Relaxed structures from a DFT study of Mo(N(CH3)2)3 adsorbed on Si-terminated tetragonal MoSi2(112) precovered with 15.7 Si per nm²

They can include metastable forms and reference structures, such as a clean host or a free molecule. Learned potentials proposed many of the starting structures, and made any amorphous part.

A slab (C6H18Mo33N3Si106), relaxed in rev-vdW-DF2 with the first 64 atoms held:
166
Lattice="12.8556 0 0 -0.0108 12.8556 0 0 0 30" pbc="T T F"
Si 0.033 0.033 6
Si 6.461 0.033 6
Si 3.244 3.247 6
Si 9.672 3.247 6
Si 0.028 6.461 6
Si 6.456 6.461 6
Si 3.239 9.675 6
Si 9.667 9.675 6
Si 4.03 0.817 6.673
Si 10.458 0.817 6.673
Si 0.814 4.031 6.673
Si 7.242 4.031 6.673
Si 4.025 7.245 6.673
Si 10.453 7.245 6.673
Si 0.808 10.459 6.673
Si 7.236 10.459 6.673
Mo 1.63 1.631 7.321
Mo 8.058 1.631 7.321
Mo 4.841 4.845 7.321
Mo 11.269 4.845 7.321
Mo 1.624 8.059 7.321
Mo 8.052 8.059 7.321
Mo 4.836 11.273 7.321
Mo 11.263 11.273 7.321
Si 5.657 2.445 7.968
Si 12.085 2.445 7.968
Si 2.44 5.659 7.968
Si 8.868 5.659 7.968
Si 5.652 8.873 7.968
Si 12.079 8.873 7.968
Si 2.435 12.087 7.968
Si 8.863 12.087 7.968
Si 0.015 0.015 8.641
Si 6.443 0.015 8.641
Si 3.226 3.229 8.641
Si 9.654 3.229 8.641
Si 0.01 6.443 8.641
Si 6.438 6.443 8.641
Si 3.221 9.657 8.641
Si 9.649 9.657 8.641
Mo 4.042 0.829 9.289
Mo 10.47 0.829 9.289
Mo 0.826 4.043 9.289
Mo 7.253 4.043 9.289
Mo 4.037 7.257 9.289
Mo 10.465 7.257 9.289
Mo 0.82 10.471 9.289
Mo 7.248 10.471 9.289
Si 1.642 1.643 9.937
Si 8.069 1.643 9.937
Si 4.853 4.857 9.937
Si 11.281 4.857 9.937
Si 1.636 8.071 9.937
Si 8.064 8.071 9.937
Si 4.847 11.285 9.937
Si 11.275 11.285 9.937
Si 5.639 2.427 10.609
Si 12.066 2.427 10.609
Si 2.422 5.641 10.609
Si 8.85 5.641 10.609
Si 5.633 8.855 10.609
Si 12.061 8.855 10.609
Si 2.417 12.069 10.609
Si 8.845 12.069 10.609
Mo 6.459 6.459 11.215
Mo 0.039 0.026 11.282
Mo 6.448 0.019 11.294
Mo 3.236 3.234 11.295
Mo 9.667 3.231 11.282
Mo 0.012 6.444 11.282
Mo 9.64 9.657 11.344
Mo 3.223 9.66 11.351
Si 4.045 0.849 11.895
Si 10.448 0.832 11.912
Si 0.82 4.027 11.878
Si 7.263 4.059 11.869
Si 10.455 7.248 11.908
Si 4.041 7.271 11.932
Si 0.831 10.435 11.926
Si 7.258 10.458 11.897
Si 1.64 1.619 12.501
Si 8.042 1.63 12.53
Si 4.806 4.836 12.531
Si 8 8.006 12.497
Si 11.282 4.85 12.632
Si 1.604 8.017 12.603
Si 4.857 11.237 12.634
Si 11.259 11.263 12.588
Mo 5.688 2.404 13.239
Mo 2.397 5.605 13.185
Mo 8.862 5.66 13.229
Mo 12.031 8.848 13.248
Mo 8.822 12.111 13.242
Mo 12.062 2.39 13.26
Mo 5.65 8.856 13.297
Mo 2.442 12.077 13.251
Si 9.553 3.235 13.789
Si 0.021 12.779 13.814
Si 6.549 0.043 13.867
Si 0.064 6.5 13.855
Si 3.162 3.321 14.006
Si 3.358 9.77 14.036
Si 9.666 9.837 13.985
Si 6.541 4.931 14.215
Si 4.614 6.663 14.344
Si 4.303 0.531 14.451
Si 0.625 4.105 14.487
Si 10.514 7.135 14.614
Si 0.683 10.464 14.569
Si 7.148 10.491 14.555
Si 10.727 0.32 14.719
Si 7.441 7.342 14.744
Si 1.469 1.636 14.919
Si 7.537 2.449 15.04
Si 11.232 2.875 15.563
Si 9.639 4.993 15.592
Si 8.385 0.392 15.749
Si 4.687 2.854 15.712
Si 2.32 6.41 15.66
Si 1.948 8.73 15.726
Si 11.334 9.857 15.731
Si 5.252 8.815 15.933
Si 2.692 12.219 15.948
Si 8.914 8.79 16.074
Si 6.315 12.248 16.434
Si 5.662 4.905 16.469
Si 0.321 5.21 16.504
Si 7.799 4.172 16.713
Si 4.35 6.81 16.935
Si 3.595 10.21 16.927
Si 0.693 11.296 16.867
Si 11.321 12.007 16.85
Si 4.377 0.789 16.977
Si 11.14 6.334 16.963
Si 7.016 10.049 16.991
Si 10.231 1.26 17.099
H 0.982 2.344 17.331
Mo 10.831 3.863 17.75
Si 10.729 8.612 17.669
H 2.282 3.359 18.029
N 0.332 4.24 18.036
Si 1.641 9.405 18.039
C 1.22 3.064 18.124
N 8.518 4.01 18.384
H 8.074 1.94 18.611
H 8.594 6.142 18.555
H 1.083 2.572 19.099
C 8.179 5.278 19.093
H 1.68 5.463 19.149
C 7.949 2.883 19.161
C 0.629 5.122 19.192
H 7.08 5.397 19.155
H 12.832 6.007 19.188
H 6.871 3.05 19.343
H 11.844 1.386 19.365
N 11.048 3.319 19.684
H 8.462 2.791 20.129
H 0.474 4.569 20.129
H 8.579 5.264 20.113
C 11.506 2.035 20.182
H 10.617 5.248 20.437
H 10.693 1.505 20.722
C 10.783 4.222 20.789
H 12.339 2.159 20.904
H 9.905 3.903 21.391
H 11.642 4.245 21.49

A slab (C6H18Mo33N3Si106), relaxed in rev-vdW-DF2 with the first 64 atoms held:
166
Lattice="12.8556 0 0 -0.0108 12.8556 0 0 0 30" pbc="T T F"
Si 0.033 0.033 6
Si 6.461 0.033 6
Si 3.244 3.247 6
Si 9.672 3.247 6
Si 0.028 6.461 6
Si 6.456 6.461 6
Si 3.239 9.675 6
Si 9.667 9.675 6
Si 4.03 0.817 6.673
Si 10.458 0.817 6.673
Si 0.814 4.031 6.673
Si 7.242 4.031 6.673
Si 4.025 7.245 6.673
Si 10.453 7.245 6.673
Si 0.808 10.459 6.673
Si 7.236 10.459 6.673
Mo 1.63 1.631 7.321
Mo 8.058 1.631 7.321
Mo 4.841 4.845 7.321
Mo 11.269 4.845 7.321
Mo 1.624 8.059 7.321
Mo 8.052 8.059 7.321
Mo 4.836 11.273 7.321
Mo 11.263 11.273 7.321
Si 5.657 2.445 7.968
Si 12.085 2.445 7.968
Si 2.44 5.659 7.968
Si 8.868 5.659 7.968
Si 5.652 8.873 7.968
Si 12.079 8.873 7.968
Si 2.435 12.087 7.968
Si 8.863 12.087 7.968
Si 0.015 0.015 8.641
Si 6.443 0.015 8.641
Si 3.226 3.229 8.641
Si 9.654 3.229 8.641
Si 0.01 6.443 8.641
Si 6.438 6.443 8.641
Si 3.221 9.657 8.641
Si 9.649 9.657 8.641
Mo 4.042 0.829 9.289
Mo 10.47 0.829 9.289
Mo 0.826 4.043 9.289
Mo 7.253 4.043 9.289
Mo 4.037 7.257 9.289
Mo 10.465 7.257 9.289
Mo 0.82 10.471 9.289
Mo 7.248 10.471 9.289
Si 1.642 1.643 9.937
Si 8.069 1.643 9.937
Si 4.853 4.857 9.937
Si 11.281 4.857 9.937
Si 1.636 8.071 9.937
Si 8.064 8.071 9.937
Si 4.847 11.285 9.937
Si 11.275 11.285 9.937
Si 5.639 2.427 10.609
Si 12.066 2.427 10.609
Si 2.422 5.641 10.609
Si 8.85 5.641 10.609
Si 5.633 8.855 10.609
Si 12.061 8.855 10.609
Si 2.417 12.069 10.609
Si 8.845 12.069 10.609
Mo 6.452 6.44 11.223
Mo 0.04 0.012 11.304
Mo 6.446 0.028 11.288
Mo 3.237 3.239 11.278
Mo 9.669 3.236 11.275
Mo -0.001 6.473 11.323
Mo 3.225 9.678 11.318
Mo 9.663 9.659 11.33
Si 7.282 4.015 11.822
Si 4.043 0.83 11.893
Si 10.463 0.83 11.928
Si 0.817 4.008 11.852
Si 4.043 7.255 11.882
Si 10.465 7.263 11.892
Si 7.242 10.447 11.87
Si 0.836 10.476 11.934
Si 4.756 4.858 12.515
Si 8.011 7.99 12.508
Si 8.028 1.594 12.557
Si 11.273 4.82 12.609
Si 1.637 8.043 12.561
Si 11.253 11.278 12.639
Si 1.666 1.65 12.653
Si 4.869 11.242 12.665
Mo 2.359 5.62 13.148
Mo 12.093 2.428 13.202
Mo 5.656 2.453 13.226
Mo 8.887 5.64 13.229
Mo 5.667 8.748 13.216
Mo 8.781 12.055 13.21
Mo 12.098 8.907 13.377
Mo 2.453 12.078 13.43
Si 0.017 0.089 13.847
Si 9.603 3.203 13.785
Si 0.003 6.526 13.921
Si 3.331 9.592 13.914
Si 6.263 0.046 13.997
Si 3.127 3.336 13.984
Si 9.58 9.756 13.962
Si 6.611 4.812 14.072
Si 4.502 6.695 14.348
Si 0.673 4.178 14.416
Si 7.063 10.463 14.402
Si 3.931 0.996 14.499
Si 10.375 7.216 14.519
Si 7.283 7.183 14.745
Si 10.572 0.111 14.812
Si 0.569 10.706 14.808
Si 7.509 2.482 14.973
Si 1.455 8.376 15.114
Si 8.066 0.029 15.564
Si 9.71 4.778 15.61
Si 4.75 3.279 15.671
Si 2.252 6.165 15.711
Si 0.241 2.272 15.759
Si 10.668 2.349 15.815
Si 5.146 9.077 15.777
Si 11.134 9.571 15.809
Si 1.868 0.451 15.921
Si 3.601 11.046 15.9
Si 11.864 5.69 16.112
Si 8.677 8.63 16.067
Si 5.878 5.395 16.305
Si 5.63 12.536 16.517
Si 4.219 7.027 16.848
Si 11.076 11.713 16.767
Si 3.98 1.371 16.937
Si 7.803 4.066 16.884
Si 7.093 10.226 16.885
Si 0.863 4.475 16.953
Si 10.621 7.582 17.008
Si 0.528 11.665 17.023
Si 1.913 9.765 17.138
Si 8.492 1.755 17.186
Mo 7.779 12.372 17.994
N 10.068 11.904 18.33
H 10.729 1.081 18.547
H 9.832 9.808 18.576
N 6.73 10.072 18.68
H 4.882 11.133 18.712
H 4.721 9.348 18.794
H 8.291 8.646 18.972
C 10.664 0.159 19.14
C 5.331 10.215 19.115
C 10.203 10.668 19.143
H 6.757 2.263 19.152
H 6.652 8.032 19.268
C 7.31 8.916 19.379
H 11.261 10.483 19.409
H 11.67 12.743 19.48
N 7.159 0.26 19.732
H 10.026 0.348 20.018
C 6.712 1.614 20.034
H 9.621 10.771 20.074
H 5.282 10.267 20.215
H 5.664 1.598 20.391
H 7.416 9.12 20.461
H 7.329 2.06 20.838
H 7.335 11.272 20.757
C 6.991 12.297 20.929
H 5.939 12.274 21.27
H 7.59 12.731 21.753

A slab (C6H18Mo33N3Si106), relaxed in rev-vdW-DF2 with the first 64 atoms held:
166
Lattice="12.8556 0 0 -0.0108 12.8556 0 0 0 30" pbc="T T F"
Si 0.033 0.033 6
Si 6.461 0.033 6
Si 3.244 3.247 6
Si 9.672 3.247 6
Si 0.028 6.461 6
Si 6.456 6.461 6
Si 3.239 9.675 6
Si 9.667 9.675 6
Si 4.03 0.817 6.673
Si 10.458 0.817 6.673
Si 0.814 4.031 6.673
Si 7.242 4.031 6.673
Si 4.025 7.245 6.673
Si 10.453 7.245 6.673
Si 0.808 10.459 6.673
Si 7.236 10.459 6.673
Mo 1.63 1.631 7.321
Mo 8.058 1.631 7.321
Mo 4.841 4.845 7.321
Mo 11.269 4.845 7.321
Mo 1.624 8.059 7.321
Mo 8.052 8.059 7.321
Mo 4.836 11.273 7.321
Mo 11.263 11.273 7.321
Si 5.657 2.445 7.968
Si 12.085 2.445 7.968
Si 2.44 5.659 7.968
Si 8.868 5.659 7.968
Si 5.652 8.873 7.968
Si 12.079 8.873 7.968
Si 2.435 12.087 7.968
Si 8.863 12.087 7.968
Si 0.015 0.015 8.641
Si 6.443 0.015 8.641
Si 3.226 3.229 8.641
Si 9.654 3.229 8.641
Si 0.01 6.443 8.641
Si 6.438 6.443 8.641
Si 3.221 9.657 8.641
Si 9.649 9.657 8.641
Mo 4.042 0.829 9.289
Mo 10.47 0.829 9.289
Mo 0.826 4.043 9.289
Mo 7.253 4.043 9.289
Mo 4.037 7.257 9.289
Mo 10.465 7.257 9.289
Mo 0.82 10.471 9.289
Mo 7.248 10.471 9.289
Si 1.642 1.643 9.937
Si 8.069 1.643 9.937
Si 4.853 4.857 9.937
Si 11.281 4.857 9.937
Si 1.636 8.071 9.937
Si 8.064 8.071 9.937
Si 4.847 11.285 9.937
Si 11.275 11.285 9.937
Si 5.639 2.427 10.609
Si 12.066 2.427 10.609
Si 2.422 5.641 10.609
Si 8.85 5.641 10.609
Si 5.633 8.855 10.609
Si 12.061 8.855 10.609
Si 2.417 12.069 10.609
Si 8.845 12.069 10.609
Mo 6.457 6.439 11.245
Mo 0.015 6.46 11.249
Mo 0.039 0.03 11.287
Mo 6.433 0.009 11.315
Mo 3.236 3.236 11.284
Mo 9.659 3.238 11.283
Mo 3.232 9.671 11.315
Mo 9.654 9.658 11.318
Si 7.292 4.016 11.825
Si 4.023 0.829 11.904
Si 0.809 4.021 11.863
Si 4.063 7.252 11.884
Si 10.455 7.268 11.914
Si 7.255 10.449 11.91
Si 0.843 10.471 11.9
Si 10.461 0.849 11.978
Si 4.761 4.844 12.537
Si 1.641 8.019 12.498
Si 8.01 7.983 12.54
Si 8.045 1.591 12.59
Si 1.645 1.671 12.648
Si 11.239 11.278 12.583
Si 11.249 4.858 12.652
Si 4.819 11.222 12.654
Mo 2.405 5.64 13.144
Mo 5.657 2.431 13.209
Mo 12.067 2.465 13.222
Mo 5.657 8.778 13.247
Mo 12.1 8.855 13.212
Mo 8.79 12.028 13.239
Mo 8.874 5.656 13.262
Mo 2.395 12.093 13.369
Si 9.561 3.227 13.828
Si 12.823 6.539 13.775
Si 6.392 0.067 13.922
Si 12.823 0.192 13.852
Si 3.257 9.542 13.903
Si 3.083 3.34 13.978
Si 6.653 4.726 14.096
Si 9.792 9.728 14.067
Si 0.555 4.373 14.403
Si 4.484 6.736 14.369
Si 4.032 0.895 14.498
Si 7.277 10.279 14.502
Si 0.316 10.78 14.458
Si 10.468 7.212 14.631
Si 7.276 7.162 14.855
Si 1.239 8.4 15.024
Si 10.479 12.649 15.048
Si 7.397 2.327 15.104
Si 4.748 3.207 15.637
Si 10.869 2.694 15.749
Si 2.138 6.254 15.685
Si 1.893 0.526 15.826
Si 0.366 2.51 15.817
Si 9.461 4.798 15.792
Si 5.018 9.12 15.787
Si 8.062 12.776 15.769
Si 3.199 10.96 15.864
Si 8.787 8.697 16.136
Si 5.268 12.239 16.216
Si 5.925 5.463 16.293
Si 10.55 10.554 16.379
Si 11.291 6.096 16.642
Si 0.205 11.881 16.603
Si 4.167 6.994 16.821
Si 0.522 4.822 16.896
Si 7.04 10.682 16.88
Si 4.008 1.28 16.955
Si 7.606 3.842 17.02
Si 1.235 9.775 16.991
Si 9.61 1.206 17.113
Si 10.744 8.211 17.567
Si 11.234 12.533 17.916
Mo 12.016 10.225 18.231
H 0.931 7.318 18.545
N 1.423 9.368 18.756
H 2.612 7.626 19.064
H 8.809 9.903 19.099
C 1.564 7.967 19.168
H 2.323 11.248 19.153
H 0.915 0.133 19.313
N 10.553 8.713 19.328
H 3.381 9.839 19.449
C 2.344 10.216 19.53
N 11.815 12.199 19.622
C 9.242 9.18 19.804
H 12.007 7.274 19.891
H 8.54 8.331 19.903
C 0.163 0.056 20.11
H 1.269 7.852 20.225
H 9.824 11.819 20.23
C 11.131 7.782 20.31
H 12.757 1.079 20.441
H 10.393 7.01 20.594
H 2.056 10.218 20.596
C 10.761 12.21 20.647
H 9.347 9.656 20.794
H 10.587 0.382 21.012
H 0.595 12.373 20.964
H 11.437 8.326 21.221
H 11.054 11.584 21.506

A slab (C6H18Mo33N3Si106), relaxed in rev-vdW-DF2 with the first 64 atoms held:
166
Lattice="12.8556 0 0 -0.0108 12.8556 0 0 0 30" pbc="T T F"
Si 0.033 0.033 6
Si 6.461 0.033 6
Si 3.244 3.247 6
Si 9.672 3.247 6
Si 0.028 6.461 6
Si 6.456 6.461 6
Si 3.239 9.675 6
Si 9.667 9.675 6
Si 4.03 0.817 6.673
Si 10.458 0.817 6.673
Si 0.814 4.031 6.673
Si 7.242 4.031 6.673
Si 4.025 7.245 6.673
Si 10.453 7.245 6.673
Si 0.808 10.459 6.673
Si 7.236 10.459 6.673
Mo 1.63 1.631 7.321
Mo 8.058 1.631 7.321
Mo 4.841 4.845 7.321
Mo 11.269 4.845 7.321
Mo 1.624 8.059 7.321
Mo 8.052 8.059 7.321
Mo 4.836 11.273 7.321
Mo 11.263 11.273 7.321
Si 5.657 2.445 7.968
Si 12.085 2.445 7.968
Si 2.44 5.659 7.968
Si 8.868 5.659 7.968
Si 5.652 8.873 7.968
Si 12.079 8.873 7.968
Si 2.435 12.087 7.968
Si 8.863 12.087 7.968
Si 0.015 0.015 8.641
Si 6.443 0.015 8.641
Si 3.226 3.229 8.641
Si 9.654 3.229 8.641
Si 0.01 6.443 8.641
Si 6.438 6.443 8.641
Si 3.221 9.657 8.641
Si 9.649 9.657 8.641
Mo 4.042 0.829 9.289
Mo 10.47 0.829 9.289
Mo 0.826 4.043 9.289
Mo 7.253 4.043 9.289
Mo 4.037 7.257 9.289
Mo 10.465 7.257 9.289
Mo 0.82 10.471 9.289
Mo 7.248 10.471 9.289
Si 1.642 1.643 9.937
Si 8.069 1.643 9.937
Si 4.853 4.857 9.937
Si 11.281 4.857 9.937
Si 1.636 8.071 9.937
Si 8.064 8.071 9.937
Si 4.847 11.285 9.937
Si 11.275 11.285 9.937
Si 5.639 2.427 10.609
Si 12.066 2.427 10.609
Si 2.422 5.641 10.609
Si 8.85 5.641 10.609
Si 5.633 8.855 10.609
Si 12.061 8.855 10.609
Si 2.417 12.069 10.609
Si 8.845 12.069 10.609
Mo 6.46 6.452 11.211
Mo 0.042 0.017 11.284
Mo 6.435 0.022 11.31
Mo 3.244 3.236 11.276
Mo 9.666 3.239 11.279
Mo -0.003 6.465 11.321
Mo 3.227 9.666 11.299
Mo 9.658 9.663 11.324
Si 4.044 0.832 11.894
Si 10.463 0.835 11.927
Si 0.825 4.008 11.855
Si 7.263 4.05 11.874
Si 4.051 7.238 11.894
Si 10.464 7.259 11.894
Si 0.836 10.462 11.921
Si 7.243 10.46 11.852
Si 1.637 8.026 12.542
Si 8.01 8.002 12.469
Si 8.03 1.61 12.561
Si 4.795 4.832 12.553
Si 11.261 4.82 12.606
Si 4.841 11.228 12.634
Si 11.256 11.287 12.622
Si 1.675 1.655 12.653
Mo 2.366 5.612 13.144
Mo 12.094 2.407 13.222
Mo 5.675 8.792 13.22
Mo 8.76 12.073 13.227
Mo 5.665 2.435 13.266
Mo 8.88 5.653 13.256
Mo 12.087 8.9 13.333
Mo 2.433 12.055 13.364
Si 0.066 0.076 13.816
Si 9.574 3.213 13.795
Si 12.845 6.54 13.926
Si 3.319 9.526 13.855
Si 6.376 0.072 13.977
Si 3.133 3.34 14.006
Si 9.594 9.763 13.96
Si 6.613 4.848 14.257
Si 4.656 6.637 14.337
Si 0.671 4.216 14.401
Si 7.141 10.481 14.386
Si 3.929 0.934 14.481
Si 10.342 7.289 14.548
Si 10.66 0.147 14.698
Si 7.351 7.296 14.679
Si 0.535 10.647 14.739
Si 7.541 2.344 15.031
Si 1.451 8.312 15.104
Si 9.74 4.796 15.614
Si 10.847 2.408 15.729
Si 4.67 3.137 15.742
Si 2.335 6.126 15.701
Si 8.196 0.089 15.832
Si 0.381 2.331 15.78
Si 5.035 8.979 15.804
Si 11.134 9.732 15.807
Si 3.367 10.934 15.809
Si 1.872 0.381 15.893
Si 11.874 5.756 16.135
Si 8.658 8.722 16.138
Si 5.383 12.254 16.187
Si 5.903 5.037 16.531
Si 6.851 10.383 16.745
Si 4.338 6.876 16.822
Si 10.841 11.92 16.826
Si 7.951 3.862 16.907
Si 0.341 11.649 16.913
Si 3.983 1.181 16.964
Si 0.881 4.526 16.968
Si 10.652 7.701 17.005
Si 1.721 9.742 17.136
Si 9.151 1.812 17.401
Mo 9.007 12.369 18.29
H 11.864 1.267 18.467
N 7.376 10.777 18.483
H 6.247 12.576 18.742
H 8.437 8.955 18.803
H 10.903 9.971 18.899
N 9.849 1.545 19.059
C 11.294 1.692 19.303
C 7.646 9.55 19.276
C 6.422 11.614 19.251
H 11.562 2.76 19.41
H 6.731 8.934 19.351
H 5.443 11.113 19.365
C 10.826 10.426 19.895
N 9.884 11.531 19.903
H 8.004 2.033 19.997
C 9.08 2.229 20.118
H 9.236 3.322 20.058
H 11.582 1.16 20.224
H 11.84 10.764 20.195
H 7.973 9.835 20.285
H 6.833 11.795 20.26
H 10.522 9.637 20.613
H 9.401 1.892 21.114
C 9.698 12.012 21.258
H 8.898 12.76 21.316
H 10.625 12.454 21.68
H 9.417 11.176 21.93

A slab (Mo32Si106), relaxed in rev-vdW-DF2 with the first 64 atoms held:
138
Lattice="12.8556 0 0 -0.0108 12.8556 0 0 0 30" pbc="T T F"
Si 0.033 0.033 6
Si 6.461 0.033 6
Si 3.244 3.247 6
Si 9.672 3.247 6
Si 0.028 6.461 6
Si 6.456 6.461 6
Si 3.239 9.675 6
Si 9.667 9.675 6
Si 4.03 0.817 6.673
Si 10.458 0.817 6.673
Si 0.814 4.031 6.673
Si 7.242 4.031 6.673
Si 4.025 7.245 6.673
Si 10.453 7.245 6.673
Si 0.808 10.459 6.673
Si 7.236 10.459 6.673
Mo 1.63 1.631 7.321
Mo 8.058 1.631 7.321
Mo 4.841 4.845 7.321
Mo 11.269 4.845 7.321
Mo 1.624 8.059 7.321
Mo 8.052 8.059 7.321
Mo 4.836 11.273 7.321
Mo 11.263 11.273 7.321
Si 5.657 2.445 7.968
Si 12.085 2.445 7.968
Si 2.44 5.659 7.968
Si 8.868 5.659 7.968
Si 5.652 8.873 7.968
Si 12.079 8.873 7.968
Si 2.435 12.087 7.968
Si 8.863 12.087 7.968
Si 0.015 0.015 8.641
Si 6.443 0.015 8.641
Si 3.226 3.229 8.641
Si 9.654 3.229 8.641
Si 0.01 6.443 8.641
Si 6.438 6.443 8.641
Si 3.221 9.657 8.641
Si 9.649 9.657 8.641
Mo 4.042 0.829 9.289
Mo 10.47 0.829 9.289
Mo 0.826 4.043 9.289
Mo 7.253 4.043 9.289
Mo 4.037 7.257 9.289
Mo 10.465 7.257 9.289
Mo 0.82 10.471 9.289
Mo 7.248 10.471 9.289
Si 1.642 1.643 9.937
Si 8.069 1.643 9.937
Si 4.853 4.857 9.937
Si 11.281 4.857 9.937
Si 1.636 8.071 9.937
Si 8.064 8.071 9.937
Si 4.847 11.285 9.937
Si 11.275 11.285 9.937
Si 5.639 2.427 10.609
Si 12.066 2.427 10.609
Si 2.422 5.641 10.609
Si 8.85 5.641 10.609
Si 5.633 8.855 10.609
Si 12.061 8.855 10.609
Si 2.417 12.069 10.609
Si 8.845 12.069 10.609
Mo 6.457 6.44 11.223
Mo 0.044 0.029 11.293
Mo 6.432 0.017 11.296
Mo 3.237 3.244 11.282
Mo 9.664 3.237 11.282
Mo 0 6.456 11.304
Mo 3.226 9.671 11.3
Mo 9.659 9.664 11.325
Si 7.269 4.047 11.845
Si 4.032 0.829 11.893
Si 10.457 0.834 11.932
Si 0.814 4.012 11.859
Si 4.055 7.24 11.874
Si 10.466 7.262 11.9
Si 0.839 10.476 11.931
Si 7.244 10.452 11.874
Si 1.622 8.029 12.528
Si 8.001 7.981 12.517
Si 8.026 1.611 12.57
Si 4.804 4.843 12.564
Si 11.255 4.819 12.624
Si 4.838 11.227 12.626
Si 11.258 11.291 12.632
Si 1.661 1.66 12.657
Mo 5.659 2.446 13.211
Mo 2.389 5.627 13.153
Mo 8.881 5.649 13.246
Mo 5.659 8.757 13.202
Mo 8.762 12.068 13.212
Mo 12.064 2.41 13.259
Mo 12.097 8.898 13.312
Mo 2.451 12.095 13.355
Si 0.044 0.075 13.838
Si 9.552 3.218 13.812
Si 6.379 0.067 13.914
Si 12.811 6.539 13.899
Si 3.305 9.537 13.853
Si 3.121 3.33 13.97
Si 9.588 9.765 13.952
Si 6.773 4.619 14.242
Si 0.662 4.252 14.402
Si 4.458 6.756 14.382
Si 3.998 0.934 14.498
Si 7.139 10.402 14.454
Si 10.322 7.322 14.556
Si 0.432 10.698 14.716
Si 10.575 0.124 14.797
Si 7.203 7.157 14.777
Si 7.419 2.309 15.104
Si 1.368 8.385 15.065
Si 4.727 3.245 15.677
Si 9.618 4.769 15.71
Si 2.213 6.217 15.705
Si 5.093 9.137 15.749
Si 3.362 10.993 15.741
Si 8.109 12.852 15.737
Si 0.369 2.412 15.822
Si 10.848 2.527 15.753
Si 1.898 0.507 15.86
Si 10.996 9.828 15.888
Si 8.608 8.744 16.105
Si 11.743 5.802 16.167
Si 5.336 12.297 16.21
Si 5.86 5.541 16.277
Si 7.026 10.645 16.843
Si 7.611 3.996 16.889
Si 4.148 7.115 16.878
Si 0.493 11.738 16.899
Si 11.048 11.935 16.95
Si 4.009 1.285 16.952
Si 0.791 4.619 16.992
Si 10.608 7.786 17.048
Si 1.763 9.782 17.088
Si 9.671 1.008 17.259
